Relaxed point defects in Co6Al19 (C2/m)

Each is one defect in a periodic cell, named by the atoms that it adds and removes. Nearby atoms may have rearranged, and its site needn't be the most stable one. Unless it was free, the lattice is the bulk crystal's, which may come from another functional.

One Al vacancy (Al75Co24), relaxed in r2SCAN:
99
Lattice="-7.5212 4.0264 0.0031 -3.8903 0 11.6981 7.5212 12.0791 -0.0031" pbc="T T T"
Al -0.018 6.034 0.008
Al -0.026 10.073 0.002
Co 6.073 12.081 0.035
Co 1.415 4.015 0.199
Co -1.456 8.048 0.187
Co 1.398 12.093 0.217
Al -3.789 8.034 0.317
Al 3.766 12.106 0.641
Al -2.308 2.112 1.337
Al -2.383 5.754 1.286
Al 2.322 6.261 1.345
Al 2.309 9.846 1.332
Al 5.194 9.992 1.327
Al -2.399 10.331 1.277
Al 2.278 14.371 1.347
Al -5.223 5.757 1.36
Al -0.279 3.993 1.98
Al 0.276 8.035 2.031
Al -0.366 12.116 1.97
Al -7.634 4.041 2.074
Al -2.237 8.046 2.535
Al -5.284 8.033 2.787
Al 2.092 12.098 2.752
Al -3.685 3.982 3.179
Al 3.836 8.097 3.189
Co -3.837 1.776 3.255
Co -3.751 6.209 3.286
Co -3.749 9.878 3.282
Co 3.688 10.32 3.256
Al -1.372 2.169 3.808
Al -1.388 13.956 3.811
Al -1.414 5.803 3.878
Al 1.355 6.242 3.947
Al 1.329 9.852 3.949
Al -1.43 10.284 3.888
Al -6.144 5.779 3.969
Al 1.354 14.369 3.968
Co 0.175 4.01 4.318
Co 0.14 12.097 4.307
Co -0.286 8.045 4.447
Co -7.743 4.036 4.537
Al 4.806 12.091 4.493
Al -2.837 8.034 4.94
Al 2.213 12.091 5.469
Al -3.768 2.389 5.582
Al -3.798 5.542 5.581
Al -5.406 8.039 5.625
Al 3.741 9.719 5.576
Al -3.809 10.515 5.581
Al -0.128 5.599 6.127
Al -7.656 6.431 6.106
Al 1.476 8.066 6.083
Al -0.128 10.549 6.127
Al -0.138 13.666 6.1
Al -6.111 4.016 6.234
Al -8.783 4.01 6.706
Al -1.098 8.072 6.794
Co 3.844 12.074 7.23
Co -3.655 8.06 7.274
Co -4.08 4.003 7.403
Co -4.108 12.099 7.385
Al -5.292 1.784 7.727
Al 2.212 10.292 7.719
Al -2.506 5.827 7.83
Al -5.265 6.238 7.773
Al -5.286 9.866 7.769
Al -2.522 10.306 7.838
Al -2.515 2.208 7.855
Al -2.53 13.871 7.857
Co -7.686 5.784 8.418
Co -0.187 6.233 8.429
Co -0.195 9.891 8.43
Co -0.172 14.329 8.415
Al -7.711 8.022 8.504
Al -0.153 12.109 8.49
Al 1.333 8.07 8.927
Al -6.116 4.008 9.001
Al -9.215 4.005 9.192
Al -1.703 8.075 9.206
Al 3.301 12.073 9.629
Al -3.618 4.027 9.738
Al -4.224 8.061 9.686
Al -3.676 12.077 9.733
Al -6.28 1.769 10.394
Al -1.533 5.774 10.434
Al -9.048 6.283 10.444
Al -6.259 6.258 10.384
Al -6.262 9.852 10.374
Al 1.239 10.305 10.38
Al -1.529 10.41 10.438
Al -1.523 13.776 10.446
Al -7.66 3.983 11.447
Co -10.011 4.024 11.542
Co -5.34 4.006 11.516
Co -2.482 8.057 11.541
Al -0.145 8.098 11.451
Co -5.36 12.097 11.512
Al -3.905 1.994 11.696
Al -3.916 14.109 11.686
